Relaxed structures: P63/mmc Zr2InN(0001) on P4/nmm CuMnAs(100)

8 cells of Zr2InN(0001) on 3 of CuMnAs(100), with [11-20] along [001]; the film is strained by −0.4% and −4.6% in the plane and +1.8% along its normal. The learned potential PET-MAD placed the film on the substrate, for up to three pairs of terminations. DFT then relaxed up to 6 Å on each side of the interface, with the rest of the substrate held and the rest of the film rigid, and the same atoms of each slab alone.

The strained slab of P63/mmc Zr2InN(0001) alone (16 In, 16 N and 32 Zr atoms), relaxed in r2SCAN+rVV10:
64
Lattice="0 6.2691 0 -11.3303 0 0 0 0 25.92" pbc="T T F"
Zr -6.625 0.097 6.639
Zr -0.959 0.097 6.639
Zr -9.457 1.664 6.639
Zr -3.792 1.664 6.639
Zr -6.625 3.231 6.639
Zr -0.959 3.231 6.639
Zr -9.457 4.798 6.639
Zr -3.792 4.798 6.639
N -10.398 0.097 7.915
N -4.733 0.097 7.915
N -7.565 1.664 7.915
N -1.9 1.664 7.915
N -10.398 3.231 7.915
N -4.733 3.231 7.915
N -7.565 4.799 7.915
N -1.9 4.799 7.915
Zr -8.514 0.097 9.175
Zr -2.849 0.097 9.175
Zr -5.681 1.664 9.175
Zr -0.016 1.664 9.175
Zr -8.514 3.232 9.175
Zr -2.849 3.232 9.175
Zr -5.681 4.799 9.175
Zr -0.016 4.799 9.175
In -6.655 0.098 11.681
In -0.99 0.098 11.681
In -9.488 1.665 11.681
In -3.823 1.665 11.681
In -6.655 3.232 11.681
In -0.99 3.232 11.681
In -9.488 4.799 11.681
In -3.823 4.799 11.681
Zr -8.518 0.099 14.18
Zr -2.852 0.099 14.18
Zr -5.685 1.666 14.18
Zr -0.02 1.666 14.18
Zr -8.518 3.233 14.18
Zr -2.852 3.233 14.18
Zr -5.685 4.801 14.18
Zr -0.02 4.801 14.18
N -10.403 0.098 15.474
N -4.738 0.098 15.474
N -7.571 1.666 15.474
N -1.905 1.666 15.474
N -10.403 3.233 15.474
N -4.738 3.233 15.474
N -7.571 4.8 15.474
N -1.905 4.8 15.474
Zr -6.624 0.099 16.736
Zr -0.959 0.099 16.736
Zr -9.456 1.667 16.736
Zr -3.791 1.667 16.736
Zr -6.624 3.234 16.736
Zr -0.959 3.234 16.736
Zr -9.456 4.801 16.736
Zr -3.791 4.801 16.736
In -8.488 0.085 19.275
In -2.823 0.085 19.275
In -11.32 1.652 19.275
In -5.655 1.652 19.275
In -8.488 3.219 19.275
In -2.823 3.219 19.275
In -11.32 4.786 19.275
In -5.655 4.786 19.275

The interface (21 As, 21 Cu, 16 In, 21 Mn, 16 N and 32 Zr atoms), relaxed in r2SCAN+rVV10:
127
Lattice="0 6.2691 0 -11.3303 0 0 0 0 40.32" pbc="T T F"
Cu -9.442 0 6.958
Cu -5.665 0 6.958
Cu -1.888 0 6.958
Mn -7.553 2.13 6.958
Mn -3.777 2.13 6.958
Mn 0 2.13 6.958
As -7.553 4.614 6.958
As -3.777 4.614 6.958
As 0 4.614 6.958
Cu -7.553 0 8.847
Cu -3.777 0 8.847
Cu 0 0 8.847
As -9.442 1.655 8.847
As -5.665 1.655 8.847
As -1.888 1.655 8.847
Mn -9.442 4.139 8.847
Mn -5.665 4.139 8.847
Mn -1.888 4.139 8.847
Cu -9.442 0 10.735
Cu -5.665 0 10.735
Cu -1.888 0 10.735
Mn -7.553 2.13 10.735
Mn -3.777 2.13 10.735
Mn 0 2.13 10.735
As -7.553 4.614 10.735
As -3.777 4.614 10.735
As 0 4.614 10.735
Cu -7.553 0 12.623
Cu -3.777 0 12.623
Cu 0 0 12.623
As -9.442 1.655 12.623
As -5.665 1.655 12.623
As -1.888 1.655 12.623
Mn -9.442 4.139 12.623
Mn -5.665 4.139 12.623
Mn -1.888 4.139 12.623
Cu -5.659 0.005 14.518
Cu -1.891 0.002 14.518
Mn -7.547 2.12 14.506
Mn -3.777 2.134 14.529
Mn -0.003 2.122 14.507
As -7.545 4.609 14.506
As -3.777 4.62 14.504
As -0.005 4.613 14.508
Cu -9.441 6.239 14.508
Cu -3.776 0.033 16.366
As -9.445 1.601 16.379
As -5.686 1.664 16.411
As -1.862 1.666 16.403
Mn -9.445 4.085 16.425
Mn -5.659 4.159 16.427
Mn -1.889 4.155 16.431
Cu -7.536 6.264 16.37
Cu -0.017 6.257 16.383
Mn -3.766 2.125 18.145
As -7.529 4.591 18.204
As -0.02 4.598 18.234
As -3.779 4.672 18.195
Cu -9.441 6.197 18.217
Cu -5.7 0.045 18.339
Cu -1.857 0.059 18.323
Mn -11.229 2.08 18.282
Mn -7.671 2.064 18.267
In -9.464 2.466 20.634
In -6.549 1.061 20.688
In -1.028 1.058 20.705
In -3.785 5.815 20.695
In -3.818 2.636 20.81
In -6.699 4.117 20.766
In -0.956 4.167 20.773
In -9.496 5.711 20.787
Zr -8.465 1.016 23.243
Zr -11.305 2.579 23.219
Zr -5.652 2.611 23.244
Zr -8.505 4.145 23.205
Zr -2.81 4.165 23.209
Zr -11.319 5.734 23.229
Zr -5.652 5.732 23.188
Zr -2.827 1.023 23.261
N -10.357 1.023 24.511
N -4.711 1.027 24.514
N -7.535 2.594 24.515
N -1.864 2.597 24.508
N -10.368 4.158 24.509
N -4.691 4.167 24.514
N -7.526 5.713 24.505
N -1.861 5.723 24.516
Zr -6.578 1.025 25.792
Zr -0.913 1.025 25.792
Zr -9.41 2.592 25.792
Zr -3.745 2.592 25.792
Zr -6.578 4.159 25.792
Zr -0.913 4.159 25.792
Zr -9.41 5.726 25.792
Zr -3.745 5.726 25.792
In -8.438 1.021 28.294
In -2.772 1.021 28.294
In -11.27 2.588 28.294
In -5.605 2.588 28.294
In -8.438 4.156 28.294
In -2.772 4.156 28.294
In -11.27 5.723 28.294
In -5.605 5.723 28.294
Zr -6.589 1.02 30.789
Zr -0.924 1.02 30.789
Zr -9.421 2.588 30.789
Zr -3.756 2.588 30.789
Zr -6.589 4.155 30.789
Zr -0.924 4.155 30.789
Zr -9.421 5.722 30.789
Zr -3.756 5.722 30.789
N -10.367 1.02 32.022
N -4.702 1.02 32.022
N -7.534 2.587 32.022
N -1.869 2.587 32.022
N -10.367 4.155 32.022
N -4.702 4.155 32.022
N -7.534 5.722 32.022
N -1.869 5.722 32.022
Zr -8.467 1.02 33.333
Zr -2.801 1.02 33.333
Zr -11.299 2.588 33.333
Zr -5.634 2.588 33.333
Zr -8.467 4.155 33.333
Zr -2.801 4.155 33.333
Zr -11.299 5.722 33.333
Zr -5.634 5.722 33.333

The strained slab of P63/mmc Zr2InN(0001) alone (16 In, 16 N and 32 Zr atoms), relaxed in r2SCAN+rVV10:
64
Lattice="0 6.2691 0 -11.3303 0 0 0 0 25.92" pbc="T T F"
In -6.619 1.025 6.629
In -0.954 1.025 6.629
In -9.451 2.592 6.629
In -3.786 2.592 6.629
In -6.619 4.159 6.629
In -0.954 4.159 6.629
In -9.451 5.726 6.629
In -3.786 5.726 6.629
Zr -8.49 1.024 9.164
Zr -2.825 1.024 9.164
Zr -11.323 2.591 9.164
Zr -5.658 2.591 9.164
Zr -8.49 4.159 9.164
Zr -2.825 4.159 9.164
Zr -11.323 5.726 9.164
Zr -5.658 5.726 9.164
N -10.369 1.024 10.464
N -4.704 1.024 10.464
N -7.536 2.591 10.464
N -1.871 2.591 10.464
N -10.369 4.159 10.464
N -4.704 4.159 10.464
N -7.536 5.726 10.464
N -1.871 5.726 10.464
Zr -6.583 1.024 11.736
Zr -0.918 1.024 11.736
Zr -9.416 2.592 11.736
Zr -3.751 2.592 11.736
Zr -6.583 4.159 11.736
Zr -0.918 4.159 11.736
Zr -9.416 5.726 11.736
Zr -3.751 5.726 11.736
In -8.443 1.021 14.239
In -2.778 1.021 14.239
In -11.276 2.588 14.239
In -5.611 2.588 14.239
In -8.443 4.155 14.239
In -2.778 4.155 14.239
In -11.276 5.723 14.239
In -5.611 5.723 14.239
Zr -6.594 1.02 16.733
Zr -0.929 1.02 16.733
Zr -9.427 2.587 16.733
Zr -3.762 2.587 16.733
Zr -6.594 4.155 16.733
Zr -0.929 4.155 16.733
Zr -9.427 5.722 16.733
Zr -3.762 5.722 16.733
N -10.372 1.02 17.967
N -4.707 1.02 17.967
N -7.54 2.587 17.967
N -1.875 2.587 17.967
N -10.372 4.154 17.967
N -4.707 4.154 17.967
N -7.54 5.722 17.967
N -1.875 5.722 17.967
Zr -8.472 1.02 19.278
Zr -2.807 1.02 19.278
Zr -11.305 2.587 19.278
Zr -5.64 2.587 19.278
Zr -8.472 4.155 19.278
Zr -2.807 4.155 19.278
Zr -11.305 5.722 19.278
Zr -5.64 5.722 19.278
